Relaxed crystal structures

La2Ta2O7Cl2 (C2/m), relaxed in r2SCAN:
{"group": "C2/m", "cell": {"a": 15.563, "b": 3.954, "c": 6.962, "beta": 113.28}, "sites": [["La", "4i", 0.3098, 0, 0.3356], ["Ta", "4i", 0.0339, 0, 0.296], ["O", "2a", 0, 0, 0], ["O", "4i", 0.0792, 0, 0.6503], ["O", "4i", 0.1717, 0, 0.4262], ["O", "4i", 0.4572, 0, 0.6688], ["Cl", "4i", 0.3232, 0, 0.9316]]}
